Relaxed crystal structures

In8As7PS32 (P-4), relaxed in r2SCAN+rVV10:
{"group": "P-4", "cell": {"a": 11.397, "c": 9.288}, "sites": [["P", "1a", 0, 0, 0], ["As", "1c", 0.5, 0.5, 0], ["As", "2g", 0, 0.5, -0.0001], ["As", "4h", 0.2492, 0.2486, 0.5016], ["In", "4h", 0.2465, 0.0013, 0.2459], ["In", "4h", 0.2497, 0.5002, 0.2508], ["S", "4h", 0.0966, 0.8816, 0.1164], ["S", "4h", 0.6029, 0.3757, 0.1252], ["S", "4h", 0.1035, 0.3755, 0.1238], ["S", "4h", 0.1247, 0.6037, 0.8762], ["S", "4h", 0.3534, 0.124, 0.6245], ["S", "4h", 0.1462, 0.3712, 0.6291], ["S", "4h", 0.1241, 0.1472, 0.3758], ["S", "4h", 0.3732, 0.353, 0.3777]]}

In8As7NS32 (P-4), relaxed in r2SCAN+rVV10:
{"group": "P-4", "cell": {"a": 11.41, "c": 9.127}, "sites": [["N", "1a", 0, 0, 0], ["As", "1c", 0.5, 0.5, 0], ["As", "2g", 0, 0.5, 0.0001], ["As", "4h", 0.2438, 0.2475, 0.5058], ["In", "4h", 0.238, 0.0036, 0.2341], ["In", "4h", 0.2499, 0.5015, 0.2522], ["S", "4h", 0.0792, 0.8899, 0.1063], ["S", "4h", 0.6008, 0.3749, 0.128], ["S", "4h", 0.1042, 0.3755, 0.1249], ["S", "4h", 0.1255, 0.6051, 0.878], ["S", "4h", 0.3447, 0.1232, 0.6362], ["S", "4h", 0.139, 0.3675, 0.6362], ["S", "4h", 0.1198, 0.1485, 0.374], ["S", "4h", 0.3699, 0.3525, 0.3841]]}

In7GeCAs7S32 (P1), relaxed in r2SCAN+rVV10:
{"group": "P1", "cell": {"a": 11.349, "b": 11.376, "c": 9.142, "alpha": 89.99, "beta": 89.88, "gamma": 89.86}, "sites": [["C", "1a", 0.0079, 0.0074, 0.0076], ["Ge", "1a", 0.2358, 0.0032, 0.2375], ["As", "1a", 0.4971, 0.502, -0.0002], ["As", "1a", 0.002, 0.4992, -0.0033], ["As", "1a", 0.4951, -0.0083, 0.0068], ["As", "1a", 0.2537, 0.2434, 0.5011], ["As", "1a", 0.7539, 0.7573, 0.5024], ["As", "1a", 0.235, 0.7575, 0.4936], ["As", "1a", 0.752, 0.2432, 0.4956], ["In", "1a", 0.7663, 1.0015, 0.2264], ["In", "1a", -0.001, 0.7639, 0.7738], ["In", "1a", 0.9968, 0.2335, 0.7668], ["In", "1a", 0.2478, 0.5014, 0.254], ["In", "1a", 0.7517, 0.4984, 0.2521], ["In", "1a", 0.5008, 0.7519, 0.7426], ["In", "1a", 0.4986, 0.2504, 0.7525], ["S", "1a", 0.0975, 0.9013, 0.118], ["S", "1a", 0.9245, 0.1171, 0.1101], ["S", "1a", 0.8967, 0.9152, 0.9188], ["S", "1a", 0.1142, 0.0826, 0.8904], ["S", "1a", 0.6005, 0.3768, 0.1258], ["S", "1a", 0.3947, 0.6272, 0.1275], ["S", "1a", 0.3713, 0.3984, 0.8749], ["S", "1a", 0.6222, 0.6016, 0.8687], ["S", "1a", 0.1052, 0.3743, 0.1236], ["S", "1a", 0.896, 0.6241, 0.1206], ["S", "1a", 0.3715, 0.8933, 0.8751], ["S", "1a", 0.6181, 0.1069, 0.8957], ["S", "1a", 0.1272, 0.605, 0.8742], ["S", "1a", 0.8771, 0.3974, 0.8695], ["S", "1a", 0.603, 0.8724, 0.1317], ["S", "1a", 0.3782, 0.1137, 0.1331], ["S", "1a", 0.3555, 0.1189, 0.6287], ["S", "1a", 0.6444, 0.8828, 0.6215], ["S", "1a", 0.1144, 0.6483, 0.3714], ["S", "1a", 0.8781, 0.3493, 0.3737], ["S", "1a", 0.1379, 0.3595, 0.621], ["S", "1a", 0.8547, 0.6382, 0.6401], ["S", "1a", 0.3504, 0.8709, 0.354], ["S", "1a", 0.6327, 0.1413, 0.361], ["S", "1a", 0.1307, 0.1375, 0.364], ["S", "1a", 0.8802, 0.8535, 0.3715], ["S", "1a", 0.1457, 0.8829, 0.6325], ["S", "1a", 0.8502, 0.1172, 0.6258], ["S", "1a", 0.3751, 0.3524, 0.3784], ["S", "1a", 0.6299, 0.6472, 0.3826], ["S", "1a", 0.3555, 0.6354, 0.5989], ["S", "1a", 0.6477, 0.3692, 0.6216]]}

In7GeCAs7S32 (P1), relaxed in r2SCAN:
{"group": "P1", "cell": {"a": 11.581, "b": 11.611, "c": 9.143, "alpha": 89.99, "beta": 89.89, "gamma": 89.87}, "sites": [["C", "1a", 0.0078, 0.0065, 0.0079], ["Ge", "1a", 0.2354, 0.003, 0.2366], ["As", "1a", 0.4973, 0.502, -0.0006], ["As", "1a", 0.0016, 0.4987, -0.0036], ["As", "1a", 0.495, -0.0075, 0.007], ["As", "1a", 0.2527, 0.2433, 0.5001], ["As", "1a", 0.7545, 0.7566, 0.5028], ["As", "1a", 0.2364, 0.7577, 0.4928], ["As", "1a", 0.7515, 0.2435, 0.4958], ["In", "1a", 0.7671, 0.0012, 0.2274], ["In", "1a", 0.0003, 0.7639, 0.7742], ["In", "1a", 0.9963, 0.232, 0.7678], ["In", "1a", 0.2473, 0.5015, 0.2528], ["In", "1a", 0.7519, 0.4984, 0.2524], ["In", "1a", 0.5015, 0.7529, 0.7426], ["In", "1a", 0.4974, 0.2504, 0.7516], ["S", "1a", 0.0981, 0.9044, 0.1182], ["S", "1a", 0.9238, 0.1125, 0.1101], ["S", "1a", 0.901, 0.9132, 0.9197], ["S", "1a", 0.1104, 0.0824, 0.8905], ["S", "1a", 0.6016, 0.3815, 0.1251], ["S", "1a", 0.3941, 0.6227, 0.1267], ["S", "1a", 0.3755, 0.3979, 0.8753], ["S", "1a", 0.6178, 0.6028, 0.8688], ["S", "1a", 0.1051, 0.3783, 0.1236], ["S", "1a", 0.8958, 0.6192, 0.1206], ["S", "1a", 0.3761, 0.8933, 0.875], ["S", "1a", 0.6128, 0.1085, 0.8962], ["S", "1a", 0.1228, 0.6048, 0.8745], ["S", "1a", 0.8815, 0.3957, 0.8697], ["S", "1a", 0.6037, 0.8779, 0.1314], ["S", "1a", 0.3768, 0.1096, 0.1326], ["S", "1a", 0.3557, 0.1232, 0.6265], ["S", "1a", 0.6449, 0.8785, 0.6206], ["S", "1a", 0.1195, 0.6483, 0.3719], ["S", "1a", 0.8734, 0.3505, 0.3754], ["S", "1a", 0.1362, 0.3537, 0.6202], ["S", "1a", 0.856, 0.6427, 0.641], ["S", "1a", 0.3466, 0.8718, 0.3529], ["S", "1a", 0.6375, 0.1409, 0.3604], ["S", "1a", 0.1345, 0.1364, 0.3632], ["S", "1a", 0.8764, 0.8532, 0.3714], ["S", "1a", 0.1464, 0.8783, 0.6322], ["S", "1a", 0.8496, 0.1214, 0.626], ["S", "1a", 0.3695, 0.3534, 0.3785], ["S", "1a", 0.6348, 0.6463, 0.3835], ["S", "1a", 0.358, 0.6408, 0.5965], ["S", "1a", 0.6457, 0.3647, 0.6207]]}

In8CAs7HS31 (P1), relaxed in r2SCAN+rVV10:
{"group": "P1", "cell": {"a": 11.565, "b": 11.52, "c": 9.027, "alpha": 90.01, "beta": 89.62, "gamma": 90.72}, "sites": [["C", "1a", 0.9938, 0.0004, 0.9975], ["H", "1a", 0.0386, 0.944, 0.0751], ["As", "1a", 0.5025, 0.4959, -0.0034], ["As", "1a", -0.0009, 0.5047, -0.0031], ["As", "1a", 0.4994, -0.0014, 1.0044], ["As", "1a", 0.233, 0.2599, 0.5077], ["As", "1a", 0.754, 0.7542, 0.4986], ["As", "1a", 0.2485, 0.7446, 0.5043], ["As", "1a", 0.757, 0.2471, 0.4967], ["In", "1a", 0.3154, 0.0326, 0.3468], ["In", "1a", 0.761, 1.0039, 0.228], ["In", "1a", -0.0039, 0.7665, 0.7624], ["In", "1a", 0.9902, 0.2298, 0.7887], ["In", "1a", 0.2457, 0.5036, 0.243], ["In", "1a", 0.7525, 0.4969, 0.2511], ["In", "1a", 0.5003, 0.75, 0.7502], ["In", "1a", 0.508, 0.2477, 0.7452], ["S", "1a", 0.9154, 0.1123, 0.0984], ["S", "1a", 0.8873, 0.9151, 0.8935], ["S", "1a", 0.1078, 0.0744, 0.8918], ["S", "1a", 0.6011, 0.375, 0.1288], ["S", "1a", 0.398, 0.6207, 0.1167], ["S", "1a", 0.38, 0.3883, 0.8718], ["S", "1a", 0.6243, 0.601, 0.8689], ["S", "1a", 0.103, 0.3782, 0.1146], ["S", "1a", 0.8978, 0.6252, 0.1277], ["S", "1a", 0.3754, 0.8958, 0.8783], ["S", "1a", 0.6229, 0.0966, 0.8678], ["S", "1a", 0.1214, 0.615, 0.8771], ["S", "1a", 0.8759, 0.4017, 0.8707], ["S", "1a", 0.6009, 0.8775, 0.131], ["S", "1a", 0.4032, 0.129, 0.1287], ["S", "1a", 0.3473, 0.13, 0.6172], ["S", "1a", 0.649, 0.8748, 0.6259], ["S", "1a", 0.1236, 0.6464, 0.3749], ["S", "1a", 0.8798, 0.3515, 0.3694], ["S", "1a", 0.13, 0.3659, 0.6476], ["S", "1a", 0.8588, 0.6361, 0.6265], ["S", "1a", 0.3781, 0.8342, 0.3625], ["S", "1a", 0.6363, 0.147, 0.3622], ["S", "1a", 0.1317, 0.1415, 0.3694], ["S", "1a", 0.8757, 0.8608, 0.3721], ["S", "1a", 0.1569, 0.8757, 0.6288], ["S", "1a", 0.8478, 0.1221, 0.6307], ["S", "1a", 0.3616, 0.3612, 0.3853], ["S", "1a", 0.6321, 0.6459, 0.3761], ["S", "1a", 0.3525, 0.6229, 0.6285], ["S", "1a", 0.6504, 0.3724, 0.6156]]}

In8SiAs7HS31 (P1), no spin, relaxed in r2SCAN+rVV10:
{"group": "P1", "cell": {"a": 11.513, "b": 11.523, "c": 9.149, "alpha": 89.97, "beta": 90.09, "gamma": 90.47}, "sites": [["Si", "1a", 1.004, 0.0005, 1.0079], ["H", "1a", 0.0763, 0.9282, 0.1075], ["As", "1a", 0.5027, 0.4953, -0.0038], ["As", "1a", -0.0009, 0.5023, -0.0014], ["As", "1a", 0.5004, -0.0018, 1.0049], ["As", "1a", 0.238, 0.2622, 0.5016], ["As", "1a", 0.7513, 0.751, 0.4997], ["As", "1a", 0.2482, 0.745, 0.5028], ["As", "1a", 0.7558, 0.2497, 0.5019], ["In", "1a", 0.3144, 0.0322, 0.3409], ["In", "1a", 0.7563, 1.0045, 0.2433], ["In", "1a", -0.0018, 0.7573, 0.7561], ["In", "1a", 0.9984, 0.2392, 0.7731], ["In", "1a", 0.2469, 0.5047, 0.2421], ["In", "1a", 0.7526, 0.4978, 0.252], ["In", "1a", 0.4992, 0.75, 0.7522], ["In", "1a", 0.508, 0.2465, 0.7472], ["S", "1a", 0.9014, 0.1233, 0.1203], ["S", "1a", 0.8836, 0.8972, 0.8891], ["S", "1a", 0.1264, 0.0973, 0.8833], ["S", "1a", 0.6036, 0.3748, 0.1268], ["S", "1a", 0.398, 0.6205, 0.1143], ["S", "1a", 0.3799, 0.3876, 0.8725], ["S", "1a", 0.6241, 0.6011, 0.871], ["S", "1a", 0.1032, 0.3774, 0.1191], ["S", "1a", 0.8975, 0.6235, 0.1264], ["S", "1a", 0.3754, 0.8962, 0.8795], ["S", "1a", 0.6238, 0.0955, 0.8702], ["S", "1a", 0.1229, 0.6086, 0.8774], ["S", "1a", 0.8767, 0.3992, 0.8719], ["S", "1a", 0.6018, 0.8777, 0.1331], ["S", "1a", 0.4047, 0.1288, 0.1284], ["S", "1a", 0.3514, 0.131, 0.6096], ["S", "1a", 0.6456, 0.8724, 0.6232], ["S", "1a", 0.1239, 0.6474, 0.3724], ["S", "1a", 0.8785, 0.3561, 0.3803], ["S", "1a", 0.1369, 0.3737, 0.6357], ["S", "1a", 0.8565, 0.6301, 0.6236], ["S", "1a", 0.378, 0.8342, 0.364], ["S", "1a", 0.6321, 0.1494, 0.3726], ["S", "1a", 0.1326, 0.1442, 0.3681], ["S", "1a", 0.8735, 0.8576, 0.3769], ["S", "1a", 0.1535, 0.8738, 0.6256], ["S", "1a", 0.8523, 0.1248, 0.6305], ["S", "1a", 0.3663, 0.3621, 0.3801], ["S", "1a", 0.6294, 0.6448, 0.3745], ["S", "1a", 0.3515, 0.6236, 0.629], ["S", "1a", 0.6501, 0.3732, 0.623]]}

In7SnCAs7S32 (P1), relaxed in r2SCAN+rVV10:
{"group": "P1", "cell": {"a": 11.401, "b": 11.401, "c": 9.161, "alpha": 89.96, "beta": 89.99, "gamma": 89.89}, "sites": [["C", "1a", 0.0014, 0.0021, 0.0016], ["Sn", "1a", 0.235, 0.0016, 0.2324], ["As", "1a", 0.4988, 0.5005, 0.0001], ["As", "1a", 0, 0.4999, -0.0028], ["As", "1a", 0.5007, -0.0038, 0.0018], ["As", "1a", 0.2494, 0.2474, 0.5053], ["As", "1a", 0.7527, 0.7548, 0.5029], ["As", "1a", 0.2411, 0.7532, 0.4976], ["As", "1a", 0.7535, 0.2449, 0.4966], ["In", "1a", 0.7654, 0.001, 0.2309], ["In", "1a", -0.0023, 0.7633, 0.7685], ["In", "1a", 0.9977, 0.2347, 0.77], ["In", "1a", 0.2478, 0.5012, 0.2509], ["In", "1a", 0.7512, 0.4985, 0.2524], ["In", "1a", 0.5013, 0.7506, 0.7464], ["In", "1a", 0.4998, 0.2504, 0.7487], ["S", "1a", 0.0837, 0.8905, 0.1077], ["S", "1a", 0.922, 0.1121, 0.1078], ["S", "1a", 0.8906, 0.916, 0.9042], ["S", "1a", 0.1112, 0.0797, 0.8923], ["S", "1a", 0.6008, 0.3759, 0.1276], ["S", "1a", 0.3958, 0.6255, 0.126], ["S", "1a", 0.3741, 0.3976, 0.8738], ["S", "1a", 0.6238, 0.6016, 0.8722], ["S", "1a", 0.1042, 0.3751, 0.1223], ["S", "1a", 0.896, 0.624, 0.123], ["S", "1a", 0.3749, 0.8961, 0.8757], ["S", "1a", 0.6234, 0.1063, 0.8842], ["S", "1a", 0.1241, 0.6054, 0.8742], ["S", "1a", 0.8757, 0.3963, 0.8727], ["S", "1a", 0.604, 0.875, 0.1293], ["S", "1a", 0.3908, 0.122, 0.1263], ["S", "1a", 0.3525, 0.1215, 0.6284], ["S", "1a", 0.6453, 0.8797, 0.624], ["S", "1a", 0.119, 0.6492, 0.3712], ["S", "1a", 0.8781, 0.3504, 0.3734], ["S", "1a", 0.1389, 0.3639, 0.6308], ["S", "1a", 0.8549, 0.6352, 0.637], ["S", "1a", 0.361, 0.8615, 0.3627], ["S", "1a", 0.6342, 0.1419, 0.3639], ["S", "1a", 0.1229, 0.147, 0.3709], ["S", "1a", 0.8785, 0.8521, 0.3734], ["S", "1a", 0.1485, 0.8795, 0.631], ["S", "1a", 0.851, 0.1196, 0.6276], ["S", "1a", 0.3716, 0.353, 0.38], ["S", "1a", 0.6289, 0.6473, 0.3807], ["S", "1a", 0.3551, 0.6303, 0.6107], ["S", "1a", 0.6476, 0.3706, 0.6191]]}

In8CAs7S31F (P1), relaxed in r2SCAN+rVV10:
{"group": "P1", "cell": {"a": 11.42, "b": 11.383, "c": 9.205, "alpha": 90.27, "beta": 89.78, "gamma": 90.65}, "sites": [["C", "1a", 0.9549, 0.0212, 0.968], ["F", "1a", 0.1281, 0.9058, 0.1438], ["As", "1a", 0.5011, 0.5013, 0.0009], ["As", "1a", 0.0019, 0.5006, 0.001], ["As", "1a", 0.4947, -0.0007, -0.0013], ["As", "1a", 0.2458, 0.2454, 0.5013], ["As", "1a", 0.7574, 0.7584, 0.503], ["As", "1a", 0.2483, 0.7473, 0.5004], ["As", "1a", 0.7478, 0.2474, 0.4959], ["In", "1a", 0.2491, -0.0053, 0.2526], ["In", "1a", 0.751, 0.9984, 0.2367], ["In", "1a", 0.0063, 0.7626, 0.7684], ["In", "1a", 0.9962, 0.2494, 0.7539], ["In", "1a", 0.2498, 0.4985, 0.2511], ["In", "1a", 0.751, 0.5003, 0.2528], ["In", "1a", 0.5024, 0.7507, 0.7459], ["In", "1a", 0.4973, 0.2488, 0.749], ["S", "1a", 0.8986, 0.1168, 0.0928], ["S", "1a", 0.8938, 0.8856, 0.9495], ["S", "1a", 0.0766, 0.0676, 0.87], ["S", "1a", 0.6027, 0.3767, 0.1257], ["S", "1a", 0.3994, 0.6245, 0.1292], ["S", "1a", 0.3758, 0.3971, 0.8762], ["S", "1a", 0.6256, 0.6046, 0.8737], ["S", "1a", 0.1036, 0.3731, 0.1207], ["S", "1a", 0.9011, 0.6247, 0.1293], ["S", "1a", 0.3727, 0.8934, 0.8723], ["S", "1a", 0.6214, 0.1027, 0.8749], ["S", "1a", 0.1273, 0.6054, 0.8779], ["S", "1a", 0.8743, 0.3991, 0.8761], ["S", "1a", 0.5949, 0.8749, 0.1255], ["S", "1a", 0.3889, 0.124, 0.1188], ["S", "1a", 0.3462, 0.1223, 0.6297], ["S", "1a", 0.6519, 0.8806, 0.6284], ["S", "1a", 0.1233, 0.6435, 0.3763], ["S", "1a", 0.8746, 0.3503, 0.3718], ["S", "1a", 0.1462, 0.3706, 0.6302], ["S", "1a", 0.8597, 0.639, 0.6341], ["S", "1a", 0.3743, 0.8503, 0.3758], ["S", "1a", 0.6259, 0.1438, 0.3664], ["S", "1a", 0.1215, 0.1409, 0.3759], ["S", "1a", 0.8793, 0.8613, 0.371], ["S", "1a", 0.1499, 0.8774, 0.6259], ["S", "1a", 0.8507, 0.1255, 0.6217], ["S", "1a", 0.3711, 0.3496, 0.3767], ["S", "1a", 0.6324, 0.6503, 0.3817], ["S", "1a", 0.3529, 0.6243, 0.6239], ["S", "1a", 0.6453, 0.3727, 0.6207]]}

In7GeCAs7S32 (P1), no spin, relaxed in r2SCAN+rVV10:
{"group": "P1", "cell": {"a": 10.076, "b": 10.079, "c": 12.18, "alpha": 85.43, "beta": 100.48, "gamma": 77.93}, "sites": [["C", "1a", 0.0126, 0.0032, -0.0008], ["Ge", "1a", 0.3557, 0.9448, 0.0867], ["As", "1a", 0.5048, 0.7508, 0.8845], ["As", "1a", -0.0023, 0.5034, 0.7491], ["As", "1a", 0.5016, 0.2509, 0.6278], ["As", "1a", -0.0054, -0.0019, 0.5046], ["As", "1a", 0.4784, 0.7571, 0.3689], ["As", "1a", -0.0062, 0.4897, 0.2457], ["As", "1a", 0.5063, 0.2407, 0.1241], ["In", "1a", 0.8912, 0.7023, 0.9739], ["In", "1a", 0.377, 0.4377, 0.8446], ["In", "1a", 0.8844, 0.183, 0.7378], ["In", "1a", 0.3657, 0.9419, 0.5983], ["In", "1a", 0.8674, 0.687, 0.4637], ["In", "1a", 0.3696, 0.4329, 0.3454], ["In", "1a", 0.8834, 0.1687, 0.2036], ["S", "1a", 0.1584, 0.8802, 0.098], ["S", "1a", 0.9793, 0.179, 0.0316], ["S", "1a", 0.8589, 0.9401, 0.0178], ["S", "1a", 0.06, 0.0001, 0.8616], ["S", "1a", 0.4491, 0.962, 0.9321], ["S", "1a", 0.313, 0.1643, 0.1225], ["S", "1a", 0.5279, 0.7832, 0.1982], ["S", "1a", 0.6789, 0.6149, 0.9963], ["S", "1a", 0.166, 0.3548, 0.8616], ["S", "1a", 0.6649, 0.1063, 0.7452], ["S", "1a", 0.1613, 0.8531, 0.6223], ["S", "1a", 0.6513, 0.6032, 0.4677], ["S", "1a", 0.1604, 0.3485, 0.3655], ["S", "1a", 0.669, 0.0982, 0.2417], ["S", "1a", 0.9677, 0.7116, 0.791], ["S", "1a", 0.4591, 0.4615, 0.666], ["S", "1a", 0.9555, 0.2038, 0.5505], ["S", "1a", 0.4503, 0.9608, 0.4186], ["S", "1a", 0.9456, 0.7008, 0.2822], ["S", "1a", 0.4458, 0.4489, 0.1627], ["S", "1a", 0.3175, 0.6781, 0.886], ["S", "1a", 0.8102, 0.4318, 0.7546], ["S", "1a", 0.3098, 0.1845, 0.6319], ["S", "1a", 0.8059, 0.925, 0.5068], ["S", "1a", 0.2954, 0.6784, 0.3727], ["S", "1a", 0.8121, 0.4081, 0.25], ["S", "1a", 0.5648, 0.7767, 0.7233], ["S", "1a", 0.0552, 0.5088, 0.5848], ["S", "1a", 0.5627, 0.2582, 0.4654], ["S", "1a", 0.0621, -0.0004, 0.345], ["S", "1a", 0.0608, 0.4985, 0.0861], ["S", "1a", 0.5695, 0.2591, 0.9641]]}

In7SiCAs7S32 (P1), relaxed in r2SCAN+rVV10:
{"group": "P1", "cell": {"a": 11.344, "b": 11.375, "c": 9.116, "alpha": 89.99, "beta": 89.84, "gamma": 89.81}, "sites": [["C", "1a", 0.0101, 0.0091, 0.0109], ["Si", "1a", 0.2367, 0.0042, 0.2393], ["As", "1a", 0.4966, 0.5027, -0.0004], ["As", "1a", 0.0027, 0.4988, -0.0036], ["As", "1a", 0.4929, -0.0101, 0.0092], ["As", "1a", 0.2556, 0.2418, 0.4992], ["As", "1a", 0.7545, 0.7581, 0.5024], ["As", "1a", 0.2324, 0.7592, 0.4917], ["As", "1a", 0.7516, 0.2426, 0.4954], ["In", "1a", 0.7666, 1.0015, 0.2247], ["In", "1a", -0.0007, 0.7644, 0.7769], ["In", "1a", 0.9966, 0.2323, 0.766], ["In", "1a", 0.2479, 0.5016, 0.255], ["In", "1a", 0.7521, 0.4983, 0.252], ["In", "1a", 0.5006, 0.7526, 0.7407], ["In", "1a", 0.4982, 0.2504, 0.7541], ["S", "1a", 0.1047, 0.9065, 0.1251], ["S", "1a", 0.9252, 0.1189, 0.1115], ["S", "1a", 0.899, 0.9161, 0.9238], ["S", "1a", 0.1155, 0.0832, 0.8909], ["S", "1a", 0.6006, 0.3773, 0.125], ["S", "1a", 0.3944, 0.6279, 0.1282], ["S", "1a", 0.3704, 0.3989, 0.8752], ["S", "1a", 0.6216, 0.6018, 0.8672], ["S", "1a", 0.1056, 0.374, 0.1243], ["S", "1a", 0.896, 0.624, 0.1195], ["S", "1a", 0.3704, 0.8924, 0.875], ["S", "1a", 0.6158, 0.1067, 0.9], ["S", "1a", 0.1282, 0.6048, 0.8742], ["S", "1a", 0.8779, 0.3974, 0.8682], ["S", "1a", 0.6023, 0.8715, 0.1336], ["S", "1a", 0.3721, 0.1097, 0.1375], ["S", "1a", 0.3567, 0.1181, 0.6289], ["S", "1a", 0.6444, 0.8839, 0.6207], ["S", "1a", 0.1127, 0.6479, 0.3715], ["S", "1a", 0.8781, 0.3489, 0.374], ["S", "1a", 0.1378, 0.3571, 0.6176], ["S", "1a", 0.855, 0.6395, 0.6417], ["S", "1a", 0.3451, 0.8757, 0.3491], ["S", "1a", 0.6324, 0.1412, 0.36], ["S", "1a", 0.1353, 0.132, 0.36], ["S", "1a", 0.8809, 0.854, 0.3708], ["S", "1a", 0.1448, 0.884, 0.6335], ["S", "1a", 0.8497, 0.1162, 0.6256], ["S", "1a", 0.3763, 0.3523, 0.3777], ["S", "1a", 0.6306, 0.6471, 0.3836], ["S", "1a", 0.3554, 0.6379, 0.5942], ["S", "1a", 0.6478, 0.3685, 0.6228]]}

In7BAs8S32 (P-4), relaxed in r2SCAN+rVV10:
{"group": "P-4", "cell": {"a": 11.355, "c": 9.206}, "sites": [["In", "1a", 0, 0, 0], ["In", "2g", 0, 0.5, 0.0094], ["In", "4h", 0.2506, 0.2542, 0.5093], ["B", "1c", 0.5, 0.5, 0], ["As", "4h", 0.0028, 0.7453, 0.7494], ["As", "4h", 0.2657, 0.4872, 0.2346], ["S", "4h", 0.1017, 0.3816, 0.6273], ["S", "4h", 0.1025, 0.869, 0.617], ["S", "4h", 0.1227, 0.1467, 0.8688], ["S", "4h", 0.1269, 0.645, 0.8796], ["S", "4h", 0.142, 0.6051, 0.3422], ["S", "4h", 0.1486, 0.3668, 0.1218], ["S", "4h", 0.383, 0.3884, 0.3747], ["S", "4h", 0.3855, 0.5967, 0.1001]]}

In13Ge2B2As15S64 (P1), relaxed in r2SCAN+rVV10:
{"group": "P1", "cell": {"a": 11.329, "b": 11.336, "c": 18.34, "alpha": 89.94, "beta": 90.02, "gamma": 90.06}, "sites": [["B", "1a", 0.0121, 0.006, -0.0005], ["B", "1a", 0.2483, 0.4984, 0.6255], ["Ge", "1a", 0.2358, -0.0021, 0.1167], ["Ge", "1a", 0.7498, 0.0015, 0.6271], ["As", "1a", 0.5007, 0.4973, 0.0007], ["As", "1a", -0.0008, 0.5042, -0.0017], ["As", "1a", 0.4917, 0.9949, 0.0006], ["As", "1a", 0.255, 0.2414, 0.2465], ["As", "1a", 0.746, 0.7514, 0.2486], ["As", "1a", 0.2411, 0.7592, 0.2466], ["As", "1a", 0.7545, 0.2472, 0.2475], ["As", "1a", 0.9988, 0.9922, 0.505], ["As", "1a", 0.4839, 0.4893, 0.5076], ["As", "1a", 0.0144, 0.5098, 0.5072], ["As", "1a", 0.5005, 0.0081, 0.5053], ["As", "1a", 0.2339, 0.264, 0.7445], ["As", "1a", 0.7466, 0.7534, 0.7504], ["As", "1a", 0.2603, 0.7331, 0.7431], ["As", "1a", 0.7587, 0.2471, 0.7515], ["In", "1a", 0.7677, 0.0041, 0.11], ["In", "1a", 0.2484, 0.5008, 0.1249], ["In", "1a", 0.7523, 0.4998, 0.1243], ["In", "1a", 0.0014, 0.2484, 0.3778], ["In", "1a", -0.004, 0.7481, 0.373], ["In", "1a", 0.5012, 0.2509, 0.372], ["In", "1a", 0.498, 0.7523, 0.3778], ["In", "1a", 0.25, -0.001, 0.6336], ["In", "1a", 0.7506, 0.4985, 0.6244], ["In", "1a", 0.0045, 0.2374, 0.8895], ["In", "1a", 0.0016, 0.765, 0.881], ["In", "1a", 0.4936, 0.2514, 0.8718], ["In", "1a", 0.4993, 0.7482, 0.8772], ["S", "1a", 0.1041, 0.8938, 0.0594], ["S", "1a", 0.9217, 0.1186, 0.0536], ["S", "1a", 0.603, 0.3718, 0.0638], ["S", "1a", 0.3968, 0.6252, 0.0618], ["S", "1a", 0.1019, 0.3767, 0.0612], ["S", "1a", 0.8968, 0.6293, 0.062], ["S", "1a", 0.6019, 0.8759, 0.0622], ["S", "1a", 0.3792, 0.1138, 0.0674], ["S", "1a", 0.1307, 0.1381, 0.1781], ["S", "1a", 0.3777, 0.3534, 0.1879], ["S", "1a", 0.6217, 0.6452, 0.1869], ["S", "1a", 0.8741, 0.8515, 0.187], ["S", "1a", 0.1194, 0.6478, 0.1877], ["S", "1a", 0.3569, 0.8748, 0.1805], ["S", "1a", 0.6345, 0.1391, 0.1849], ["S", "1a", 0.8803, 0.3537, 0.1874], ["S", "1a", 0.3561, 0.1184, 0.3121], ["S", "1a", 0.1461, 0.3658, 0.3072], ["S", "1a", 0.8439, 0.6247, 0.3153], ["S", "1a", 0.643, 0.8768, 0.3131], ["S", "1a", 0.3548, 0.6362, 0.3049], ["S", "1a", 0.1416, 0.8808, 0.3136], ["S", "1a", 0.8558, 0.1235, 0.3143], ["S", "1a", 0.6517, 0.3732, 0.3116], ["S", "1a", 0.8739, 0.8972, 0.4381], ["S", "1a", 0.1231, 0.1089, 0.4512], ["S", "1a", 0.3687, 0.3908, 0.4354], ["S", "1a", 0.6083, 0.6073, 0.4531], ["S", "1a", 0.8896, 0.3924, 0.4526], ["S", "1a", 0.1302, 0.6087, 0.4356], ["S", "1a", 0.3764, 0.8909, 0.4516], ["S", "1a", 0.6245, 0.1032, 0.4378], ["S", "1a", 0.1042, 0.87, 0.5673], ["S", "1a", 0.8809, 0.1144, 0.5674], ["S", "1a", 0.6017, 0.3686, 0.5646], ["S", "1a", 0.3624, 0.5964, 0.5751], ["S", "1a", 0.135, 0.4009, 0.5744], ["S", "1a", 0.8964, 0.6306, 0.5634], ["S", "1a", 0.6189, 0.8871, 0.5685], ["S", "1a", 0.3951, 0.1295, 0.568], ["S", "1a", 0.1142, 0.1461, 0.6865], ["S", "1a", 0.3438, 0.3831, 0.6755], ["S", "1a", 0.6246, 0.648, 0.6867], ["S", "1a", 0.8649, 0.8718, 0.6847], ["S", "1a", 0.151, 0.6123, 0.6755], ["S", "1a", 0.3835, 0.8472, 0.6844], ["S", "1a", 0.6369, 0.1336, 0.684], ["S", "1a", 0.88, 0.3534, 0.6876], ["S", "1a", 0.3571, 0.1382, 0.7931], ["S", "1a", 0.1345, 0.3759, 0.8157], ["S", "1a", 0.8666, 0.6351, 0.8042], ["S", "1a", 0.6474, 0.8765, 0.8159], ["S", "1a", 0.3612, 0.6155, 0.8122], ["S", "1a", 0.1486, 0.8617, 0.7969], ["S", "1a", 0.8473, 0.1227, 0.8209], ["S", "1a", 0.6386, 0.3723, 0.8015], ["S", "1a", 0.8965, 0.9111, 0.9498], ["S", "1a", 0.1255, 0.0871, 0.9412], ["S", "1a", 0.3716, 0.3952, 0.9391], ["S", "1a", 0.6268, 0.6001, 0.9379], ["S", "1a", 0.8755, 0.4001, 0.9353], ["S", "1a", 0.1262, 0.6066, 0.9362], ["S", "1a", 0.3684, 0.8964, 0.934], ["S", "1a", 0.6145, 0.1076, 0.9415]]}
